Relaxed surfaces of Cu2Ti3O7 (P-1)

Miller indices refer to the conventional cell with roughly a = 8.7 Å, b = 3.7 Å, c = 9.3 Å, alpha = 90.0°, beta = 102.5°, gamma = 89.5°. A slab's termination, or an adsorbate's site, needn't be the most stable one. Unless it was free, the lattice is the bulk crystal's, which may come from another functional.

A (10-1) slab with CO added as an adsorbate (1 C, 16 Cu, 57 O and 24 Ti atoms), relaxed in r2SCAN with the first 75 atoms held:
98
Lattice="7.4771 0 0 -0.0395 11.1511 0 0 0 28.8119" pbc="T T F"
O 6.787 9.178 6.323
O 2.572 9.086 6.44
Cu 0.841 8.156 6.822
O 4.706 0.131 6.929
O 1.02 0.221 6.925
Cu 3.675 7.783 7.051
Ti 6.582 10.625 7.203
Ti 2.817 10.644 7.269
Cu 6.496 6.603 7.437
O 0.86 6.372 7.561
O 4.678 6.381 7.581
O 6.592 1.496 8.038
O 2.86 1.487 8.072
Ti 4.73 1.835 8.087
Ti 0.985 1.855 8.095
O 0.951 3.617 8.145
O 4.684 3.602 8.166
Ti 0.922 5.323 8.998
Ti 4.652 5.292 9.032
O 6.62 10.145 9.004
O 2.861 10.17 9.047
O 2.784 5.104 9.526
O 6.518 5.047 9.573
Cu -0.008 8.613 9.593
Cu 3.737 8.642 9.628
O 4.734 0.947 9.744
O 0.989 0.956 9.754
Ti 2.856 0.709 10.201
Ti 6.598 0.662 10.177
O 0.855 7.127 10.239
O 4.614 7.15 10.25
O 6.576 2.443 10.818
O 2.846 2.478 10.805
O 0.917 4.649 11.238
O 4.651 4.663 11.212
Ti 6.529 4.125 11.329
Ti 2.783 4.162 11.33
O 6.549 10.946 11.742
O 2.818 10.979 11.761
Ti 0.904 6.628 11.972
Ti 4.65 6.635 11.972
O 2.777 6.151 12.249
O 6.513 6.155 12.262
Cu 0.061 9.571 12.366
Cu 3.776 9.576 12.377
O 0.964 8.166 13.047
Cu 5.596 0.363 13.148
O 4.67 8.166 13.063
Cu 1.859 0.391 13.164
O 2.745 3.739 13.249
O 6.451 3.738 13.265
Cu 3.639 2.329 13.935
Cu 7.354 2.334 13.946
O 0.902 5.75 14.05
O 4.638 5.754 14.063
Ti 2.766 5.27 14.34
Ti 6.511 5.277 14.34
O 4.597 0.926 14.551
O 0.866 0.959 14.57
Ti 4.632 7.743 14.982
Ti 0.886 7.78 14.983
O 2.764 7.242 15.1
O 6.498 7.256 15.074
O 4.569 9.427 15.507
O 0.839 9.461 15.494
Ti 4.599 0.044 16.111
Ti 0.857 0.092 16.135
O 2.801 4.755 16.062
O 6.56 4.778 16.073
O 6.426 10.948 16.558
O 2.681 10.958 16.568
Cu 3.678 3.262 16.684
Cu 7.423 3.292 16.719
O 0.897 6.858 16.739
O 4.632 6.8 16.786
O 4.559 1.747 17.263
O 0.811 1.767 17.265
Ti 2.738 6.595 17.291
Ti 6.532 6.59 17.3
O 2.731 8.332 18.141
O 6.467 8.331 18.144
Ti 2.682 10.084 18.234
Ti 6.443 10.083 18.233
O 0.824 10.46 18.296
O 4.562 10.457 18.293
O 2.46 5.544 18.684
O 6.824 5.554 18.696
Ti 4.588 1.294 19.032
Ti 0.849 1.394 19.075
Cu 3.44 4.131 19.239
Cu 5.884 4.117 19.265
O 2.741 0.68 19.376
O 6.454 0.669 19.373
O 0.848 2.971 19.74
O 4.649 2.888 19.876
Cu 0.917 4.957 19.944
C 0.938 5.759 21.535
O 0.956 6.289 22.542

A (10-1) slab with CO added as an adsorbate (1 C, 16 Cu, 57 O and 24 Ti atoms), relaxed in r2SCAN with the first 75 atoms held:
98
Lattice="7.4771 0 0 -0.0395 11.1511 0 0 0 28.8119" pbc="T T F"
O 6.787 9.178 6.323
O 2.572 9.086 6.44
Cu 0.841 8.156 6.822
O 4.706 0.131 6.929
O 1.02 0.221 6.925
Cu 3.675 7.783 7.051
Ti 6.582 10.625 7.203
Ti 2.817 10.644 7.269
Cu 6.496 6.603 7.437
O 0.86 6.372 7.561
O 4.678 6.381 7.581
O 6.592 1.496 8.038
O 2.86 1.487 8.072
Ti 4.73 1.835 8.087
Ti 0.985 1.855 8.095
O 0.951 3.617 8.145
O 4.684 3.602 8.166
Ti 0.922 5.323 8.998
Ti 4.652 5.292 9.032
O 6.62 10.145 9.004
O 2.861 10.17 9.047
O 2.784 5.104 9.526
O 6.518 5.047 9.573
Cu -0.008 8.613 9.593
Cu 3.737 8.642 9.628
O 4.734 0.947 9.744
O 0.989 0.956 9.754
Ti 2.856 0.709 10.201
Ti 6.598 0.662 10.177
O 0.855 7.127 10.239
O 4.614 7.15 10.25
O 6.576 2.443 10.818
O 2.846 2.478 10.805
O 0.917 4.649 11.238
O 4.651 4.663 11.212
Ti 6.529 4.125 11.329
Ti 2.783 4.162 11.33
O 6.549 10.946 11.742
O 2.818 10.979 11.761
Ti 0.904 6.628 11.972
Ti 4.65 6.635 11.972
O 2.777 6.151 12.249
O 6.513 6.155 12.262
Cu 0.061 9.571 12.366
Cu 3.776 9.576 12.377
O 0.964 8.166 13.047
Cu 5.596 0.363 13.148
O 4.67 8.166 13.063
Cu 1.859 0.391 13.164
O 2.745 3.739 13.249
O 6.451 3.738 13.265
Cu 3.639 2.329 13.935
Cu 7.354 2.334 13.946
O 0.902 5.75 14.05
O 4.638 5.754 14.063
Ti 2.766 5.27 14.34
Ti 6.511 5.277 14.34
O 4.597 0.926 14.551
O 0.866 0.959 14.57
Ti 4.632 7.743 14.982
Ti 0.886 7.78 14.983
O 2.764 7.242 15.1
O 6.498 7.256 15.074
O 4.569 9.427 15.507
O 0.839 9.461 15.494
Ti 4.599 0.044 16.111
Ti 0.857 0.092 16.135
O 2.801 4.755 16.062
O 6.56 4.778 16.073
O 6.426 10.948 16.558
O 2.681 10.958 16.568
Cu 3.678 3.262 16.684
Cu 7.423 3.292 16.719
O 0.897 6.858 16.739
O 4.632 6.8 16.786
O 4.578 1.754 17.243
O 0.792 1.764 17.286
Ti 6.509 6.526 17.344
Ti 2.759 6.651 17.259
O 2.734 8.37 18.112
O 6.465 8.323 18.169
Ti 2.691 10.119 18.245
Ti 6.431 10.059 18.232
O 0.825 10.477 18.317
O 4.558 10.479 18.299
O 6.566 5.487 18.7
O 2.696 5.595 18.707
Ti 4.62 1.353 19.028
Ti 0.808 1.347 19.071
Cu 1.45 4.322 19.173
Cu 3.889 4.277 19.168
O 6.457 0.62 19.386
O 2.729 0.765 19.368
O 0.501 2.913 19.835
O 4.94 2.929 19.784
Cu 6.433 4.251 20.27
C 6.422 4.954 21.907
O 6.418 5.43 22.94

A (10-1) slab with H2O added as an adsorbate (16 Cu, 2 H, 57 O and 24 Ti atoms), relaxed in r2SCAN with the first 75 atoms held:
99
Lattice="7.4771 0 0 -0.0395 11.1511 0 0 0 28.8119" pbc="T T F"
O 6.787 9.178 6.323
O 2.572 9.086 6.44
Cu 0.841 8.156 6.822
O 4.706 0.131 6.929
O 1.02 0.221 6.925
Cu 3.675 7.783 7.051
Ti 6.582 10.625 7.203
Ti 2.817 10.644 7.269
Cu 6.496 6.603 7.437
O 0.86 6.372 7.561
O 4.678 6.381 7.581
O 6.592 1.496 8.038
O 2.86 1.487 8.072
Ti 4.73 1.835 8.087
Ti 0.985 1.855 8.095
O 0.951 3.617 8.145
O 4.684 3.602 8.166
Ti 0.922 5.323 8.998
Ti 4.652 5.292 9.032
O 6.62 10.145 9.004
O 2.861 10.17 9.047
O 2.784 5.104 9.526
O 6.518 5.047 9.573
Cu -0.008 8.613 9.593
Cu 3.737 8.642 9.628
O 4.734 0.947 9.744
O 0.989 0.956 9.754
Ti 2.856 0.709 10.201
Ti 6.598 0.662 10.177
O 0.855 7.127 10.239
O 4.614 7.15 10.25
O 6.576 2.443 10.818
O 2.846 2.478 10.805
O 0.917 4.649 11.238
O 4.651 4.663 11.212
Ti 6.529 4.125 11.329
Ti 2.783 4.162 11.33
O 6.549 10.946 11.742
O 2.818 10.979 11.761
Ti 0.904 6.628 11.972
Ti 4.65 6.635 11.972
O 2.777 6.151 12.249
O 6.513 6.155 12.262
Cu 0.061 9.571 12.366
Cu 3.776 9.576 12.377
O 0.964 8.166 13.047
Cu 5.596 0.363 13.148
O 4.67 8.166 13.063
Cu 1.859 0.391 13.164
O 2.745 3.739 13.249
O 6.451 3.738 13.265
Cu 3.639 2.329 13.935
Cu 7.354 2.334 13.946
O 0.902 5.75 14.05
O 4.638 5.754 14.063
Ti 2.766 5.27 14.34
Ti 6.511 5.277 14.34
O 4.597 0.926 14.551
O 0.866 0.959 14.57
Ti 4.632 7.743 14.982
Ti 0.886 7.78 14.983
O 2.764 7.242 15.1
O 6.498 7.256 15.074
O 4.569 9.427 15.507
O 0.839 9.461 15.494
Ti 4.599 0.044 16.111
Ti 0.857 0.092 16.135
O 2.801 4.755 16.062
O 6.56 4.778 16.073
O 6.426 10.948 16.558
O 2.681 10.958 16.568
Cu 3.678 3.262 16.684
Cu 7.423 3.292 16.719
O 0.897 6.858 16.739
O 4.632 6.8 16.786
Ti 2.775 6.596 17.223
O 0.784 1.767 17.276
O 4.579 1.765 17.259
Ti 6.552 6.593 17.325
O 2.733 8.35 17.962
O 6.454 8.33 18.18
Ti 6.425 10.085 18.231
Ti 2.679 10.061 18.29
O 0.816 10.469 18.302
O 4.543 10.48 18.282
O 2.625 5.626 18.727
O 6.849 5.588 18.715
Ti 4.565 1.312 19.027
Ti 0.798 1.36 19.068
Cu 3.691 4.221 19.25
Cu 1.278 4.414 19.179
O 6.437 0.599 19.394
O 2.703 0.803 19.367
Cu 6.121 4.037 19.365
O 0.497 2.891 19.865
O 4.764 2.871 19.903
H 2.442 8.397 20.378
O 2.696 9.328 20.376
H 2.241 9.779 21.092

A (10-1) slab (16 Cu, 56 O and 24 Ti atoms), relaxed in r2SCAN with the first 75 atoms held:
96
Lattice="7.4771 0 0 -0.0395 11.1511 0 0 0 28.8119" pbc="T T F"
O 6.787 9.178 6.323
O 2.572 9.086 6.44
Cu 0.841 8.156 6.822
O 4.706 0.131 6.929
O 1.02 0.221 6.925
Cu 3.675 7.783 7.051
Ti 6.582 10.625 7.203
Ti 2.817 10.644 7.269
Cu 6.496 6.603 7.437
O 0.86 6.372 7.561
O 4.678 6.381 7.581
O 6.592 1.496 8.038
O 2.86 1.487 8.072
Ti 4.73 1.835 8.087
Ti 0.985 1.855 8.095
O 0.951 3.617 8.145
O 4.684 3.602 8.166
Ti 0.922 5.323 8.998
Ti 4.652 5.292 9.032
O 6.62 10.145 9.004
O 2.861 10.17 9.047
O 2.784 5.104 9.526
O 6.518 5.047 9.573
Cu -0.008 8.613 9.593
Cu 3.737 8.642 9.628
O 4.734 0.947 9.744
O 0.989 0.956 9.754
Ti 2.856 0.709 10.201
Ti 6.598 0.662 10.177
O 0.855 7.127 10.239
O 4.614 7.15 10.25
O 6.576 2.443 10.818
O 2.846 2.478 10.805
O 0.917 4.649 11.238
O 4.651 4.663 11.212
Ti 6.529 4.125 11.329
Ti 2.783 4.162 11.33
O 6.549 10.946 11.742
O 2.818 10.979 11.761
Ti 0.904 6.628 11.972
Ti 4.65 6.635 11.972
O 2.777 6.151 12.249
O 6.513 6.155 12.262
Cu 0.061 9.571 12.366
Cu 3.776 9.576 12.377
O 0.964 8.166 13.047
Cu 5.596 0.363 13.148
O 4.67 8.166 13.063
Cu 1.859 0.391 13.164
O 2.745 3.739 13.249
O 6.451 3.738 13.265
Cu 3.639 2.329 13.935
Cu 7.354 2.334 13.946
O 0.902 5.75 14.05
O 4.638 5.754 14.063
Ti 2.766 5.27 14.34
Ti 6.511 5.277 14.34
O 4.597 0.926 14.551
O 0.866 0.959 14.57
Ti 4.632 7.743 14.982
Ti 0.886 7.78 14.983
O 2.764 7.242 15.1
O 6.498 7.256 15.074
O 4.569 9.427 15.507
O 0.839 9.461 15.494
Ti 4.599 0.044 16.111
Ti 0.857 0.092 16.135
O 2.801 4.755 16.062
O 6.56 4.778 16.073
O 6.426 10.948 16.558
O 2.681 10.958 16.568
Cu 3.678 3.262 16.684
Cu 7.423 3.292 16.719
O 0.897 6.858 16.739
O 4.632 6.8 16.786
O 4.551 1.744 17.276
O 0.779 1.753 17.296
Ti 2.772 6.631 17.266
Ti 6.551 6.573 17.324
O 2.729 8.345 18.123
O 6.449 8.314 18.163
Ti 2.673 10.091 18.236
Ti 6.424 10.059 18.227
O 0.812 10.447 18.292
O 4.545 10.451 18.28
O 2.627 5.586 18.705
O 6.843 5.559 18.706
Ti 4.569 1.277 19.047
Ti 0.788 1.322 19.093
Cu 3.688 4.193 19.249
Cu 1.271 4.396 19.179
O 6.432 0.581 19.393
O 2.709 0.688 19.388
Cu 6.121 4.015 19.381
O 4.759 2.842 19.9
O 0.506 2.862 19.865

A (10-1) slab with CO added as an adsorbate (1 C, 16 Cu, 57 O and 24 Ti atoms), relaxed in HSE06+D4 with the first 75 atoms held:
98
Lattice="7.4771 0 0 -0.0395 11.1511 0 0 0 28.8119" pbc="T T F"
O 6.787 9.178 6.323
O 2.572 9.086 6.44
Cu 0.841 8.156 6.822
O 4.706 0.131 6.929
O 1.02 0.221 6.925
Cu 3.675 7.783 7.051
Ti 6.582 10.625 7.203
Ti 2.817 10.644 7.269
Cu 6.496 6.603 7.437
O 0.86 6.372 7.561
O 4.678 6.381 7.581
O 6.592 1.496 8.038
O 2.86 1.487 8.072
Ti 4.73 1.835 8.087
Ti 0.985 1.855 8.095
O 0.951 3.617 8.145
O 4.684 3.602 8.166
Ti 0.922 5.323 8.998
Ti 4.652 5.292 9.032
O 6.62 10.145 9.004
O 2.861 10.17 9.047
O 2.784 5.104 9.526
O 6.518 5.047 9.573
Cu -0.008 8.613 9.593
Cu 3.737 8.642 9.628
O 4.734 0.947 9.744
O 0.989 0.956 9.754
Ti 2.856 0.709 10.201
Ti 6.598 0.662 10.177
O 0.855 7.127 10.239
O 4.614 7.15 10.25
O 6.576 2.443 10.818
O 2.846 2.478 10.805
O 0.917 4.649 11.238
O 4.651 4.663 11.212
Ti 6.529 4.125 11.329
Ti 2.783 4.162 11.33
O 6.549 10.946 11.742
O 2.818 10.979 11.761
Ti 0.904 6.628 11.972
Ti 4.65 6.635 11.972
O 2.777 6.151 12.249
O 6.513 6.155 12.262
Cu 0.061 9.571 12.366
Cu 3.776 9.576 12.377
O 0.964 8.166 13.047
Cu 5.596 0.363 13.148
O 4.67 8.166 13.063
Cu 1.859 0.391 13.164
O 2.745 3.739 13.249
O 6.451 3.738 13.265
Cu 3.639 2.329 13.935
Cu 7.354 2.334 13.946
O 0.902 5.75 14.05
O 4.638 5.754 14.063
Ti 2.766 5.27 14.34
Ti 6.511 5.277 14.34
O 4.597 0.926 14.551
O 0.866 0.959 14.57
Ti 4.632 7.743 14.982
Ti 0.886 7.78 14.983
O 2.764 7.242 15.1
O 6.498 7.256 15.074
O 4.569 9.427 15.507
O 0.839 9.461 15.494
Ti 4.599 0.044 16.111
Ti 0.857 0.092 16.135
O 2.801 4.755 16.062
O 6.56 4.778 16.073
O 6.426 10.948 16.558
O 2.681 10.958 16.568
Cu 3.678 3.262 16.684
Cu 7.423 3.292 16.719
O 0.897 6.858 16.739
O 4.632 6.8 16.786
O 0.81 1.737 17.256
O 4.557 1.719 17.262
Ti 2.738 6.595 17.276
Ti 6.527 6.589 17.282
O 2.733 8.335 18.11
O 6.466 8.334 18.11
Ti 2.681 10.07 18.207
Ti 6.443 10.069 18.205
O 0.824 10.44 18.267
O 4.562 10.441 18.259
O 2.49 5.573 18.664
O 6.772 5.577 18.673
Ti 4.587 1.259 19.009
Ti 0.848 1.36 19.049
O 2.744 0.646 19.344
O 6.448 0.638 19.341
Cu 3.414 4.125 19.272
Cu 5.866 4.106 19.263
O 0.855 2.908 19.721
O 4.631 2.836 19.84
Cu 0.903 4.955 19.888
C 0.913 5.73 21.529
O 0.925 6.237 22.537

A (10-1) slab (16 Cu, 56 O and 24 Ti atoms), relaxed in HSE06+D4 with the first 75 atoms held:
96
Lattice="7.4771 0 0 -0.0395 11.1511 0 0 0 28.8119" pbc="T T F"
O 6.787 9.178 6.323
O 2.572 9.086 6.44
Cu 0.841 8.156 6.822
O 4.706 0.131 6.929
O 1.02 0.221 6.925
Cu 3.675 7.783 7.051
Ti 6.582 10.625 7.203
Ti 2.817 10.644 7.269
Cu 6.496 6.603 7.437
O 0.86 6.372 7.561
O 4.678 6.381 7.581
O 6.592 1.496 8.038
O 2.86 1.487 8.072
Ti 4.73 1.835 8.087
Ti 0.985 1.855 8.095
O 0.951 3.617 8.145
O 4.684 3.602 8.166
Ti 0.922 5.323 8.998
Ti 4.652 5.292 9.032
O 6.62 10.145 9.004
O 2.861 10.17 9.047
O 2.784 5.104 9.526
O 6.518 5.047 9.573
Cu -0.008 8.613 9.593
Cu 3.737 8.642 9.628
O 4.734 0.947 9.744
O 0.989 0.956 9.754
Ti 2.856 0.709 10.201
Ti 6.598 0.662 10.177
O 0.855 7.127 10.239
O 4.614 7.15 10.25
O 6.576 2.443 10.818
O 2.846 2.478 10.805
O 0.917 4.649 11.238
O 4.651 4.663 11.212
Ti 6.529 4.125 11.329
Ti 2.783 4.162 11.33
O 6.549 10.946 11.742
O 2.818 10.979 11.761
Ti 0.904 6.628 11.972
Ti 4.65 6.635 11.972
O 2.777 6.151 12.249
O 6.513 6.155 12.262
Cu 0.061 9.571 12.366
Cu 3.776 9.576 12.377
O 0.964 8.166 13.047
Cu 5.596 0.363 13.148
O 4.67 8.166 13.063
Cu 1.859 0.391 13.164
O 2.745 3.739 13.249
O 6.451 3.738 13.265
Cu 3.639 2.329 13.935
Cu 7.354 2.334 13.946
O 0.902 5.75 14.05
O 4.638 5.754 14.063
Ti 2.766 5.27 14.34
Ti 6.511 5.277 14.34
O 4.597 0.926 14.551
O 0.866 0.959 14.57
Ti 4.632 7.743 14.982
Ti 0.886 7.78 14.983
O 2.764 7.242 15.1
O 6.498 7.256 15.074
O 4.569 9.427 15.507
O 0.839 9.461 15.494
Ti 4.599 0.044 16.111
Ti 0.857 0.092 16.135
O 2.801 4.755 16.062
O 6.56 4.778 16.073
O 6.426 10.948 16.558
O 2.681 10.958 16.568
Cu 3.678 3.262 16.684
Cu 7.423 3.292 16.719
O 0.897 6.858 16.739
O 4.632 6.8 16.786
O 0.788 1.727 17.289
O 4.551 1.717 17.274
Ti 2.768 6.623 17.255
Ti 6.542 6.572 17.303
O 2.733 8.343 18.09
O 6.454 8.32 18.127
Ti 6.427 10.046 18.199
Ti 2.677 10.073 18.206
O 4.55 10.435 18.245
O 0.816 10.427 18.261
O 2.628 5.608 18.684
O 6.78 5.579 18.679
Ti 4.578 1.248 19.023
Ti 0.801 1.286 19.067
Cu 1.227 4.426 19.174
O 2.724 0.646 19.35
Cu 3.653 4.207 19.299
O 6.434 0.563 19.355
Cu 6.089 4.018 19.373
O 0.608 2.793 19.853
O 4.728 2.802 19.861

A (10-1) slab with H2O added as an adsorbate (16 Cu, 2 H, 57 O and 24 Ti atoms), relaxed in HSE06+D4 with the first 75 atoms held:
99
Lattice="7.4771 0 0 -0.0395 11.1511 0 0 0 28.8119" pbc="T T F"
O 6.787 9.178 6.323
O 2.572 9.086 6.44
Cu 0.841 8.156 6.822
O 4.706 0.131 6.929
O 1.02 0.221 6.925
Cu 3.675 7.783 7.051
Ti 6.582 10.625 7.203
Ti 2.817 10.644 7.269
Cu 6.496 6.603 7.437
O 0.86 6.372 7.561
O 4.678 6.381 7.581
O 6.592 1.496 8.038
O 2.86 1.487 8.072
Ti 4.73 1.835 8.087
Ti 0.985 1.855 8.095
O 0.951 3.617 8.145
O 4.684 3.602 8.166
Ti 0.922 5.323 8.998
Ti 4.652 5.292 9.032
O 6.62 10.145 9.004
O 2.861 10.17 9.047
O 2.784 5.104 9.526
O 6.518 5.047 9.573
Cu -0.008 8.613 9.593
Cu 3.737 8.642 9.628
O 4.734 0.947 9.744
O 0.989 0.956 9.754
Ti 2.856 0.709 10.201
Ti 6.598 0.662 10.177
O 0.855 7.127 10.239
O 4.614 7.15 10.25
O 6.576 2.443 10.818
O 2.846 2.478 10.805
O 0.917 4.649 11.238
O 4.651 4.663 11.212
Ti 6.529 4.125 11.329
Ti 2.783 4.162 11.33
O 6.549 10.946 11.742
O 2.818 10.979 11.761
Ti 0.904 6.628 11.972
Ti 4.65 6.635 11.972
O 2.777 6.151 12.249
O 6.513 6.155 12.262
Cu 0.061 9.571 12.366
Cu 3.776 9.576 12.377
O 0.964 8.166 13.047
Cu 5.596 0.363 13.148
O 4.67 8.166 13.063
Cu 1.859 0.391 13.164
O 2.745 3.739 13.249
O 6.451 3.738 13.265
Cu 3.639 2.329 13.935
Cu 7.354 2.334 13.946
O 0.902 5.75 14.05
O 4.638 5.754 14.063
Ti 2.766 5.27 14.34
Ti 6.511 5.277 14.34
O 4.597 0.926 14.551
O 0.866 0.959 14.57
Ti 4.632 7.743 14.982
Ti 0.886 7.78 14.983
O 2.764 7.242 15.1
O 6.498 7.256 15.074
O 4.569 9.427 15.507
O 0.839 9.461 15.494
Ti 4.599 0.044 16.111
Ti 0.857 0.092 16.135
O 2.801 4.755 16.062
O 6.56 4.778 16.073
O 6.426 10.948 16.558
O 2.681 10.958 16.568
Cu 3.678 3.262 16.684
Cu 7.423 3.292 16.719
O 0.897 6.858 16.739
O 4.632 6.8 16.786
Ti 2.775 6.593 17.211
O 0.791 1.742 17.268
O 4.578 1.738 17.254
Ti 6.548 6.596 17.308
O 2.736 8.351 17.922
O 6.455 8.34 18.142
Ti 6.428 10.075 18.206
Ti 2.683 10.046 18.254
O 0.821 10.452 18.273
O 4.547 10.467 18.251
O 6.787 5.62 18.693
O 2.639 5.652 18.709
Ti 0.812 1.326 19.04
Ti 4.571 1.286 19.002
Cu 1.274 4.432 19.187
O 2.716 0.771 19.323
Cu 3.698 4.245 19.278
O 6.442 0.582 19.356
Cu 6.129 4.034 19.372
O 0.58 2.832 19.845
O 4.754 2.832 19.859
H 2.488 8.358 20.322
O 2.716 9.293 20.334
H 2.271 9.72 21.067
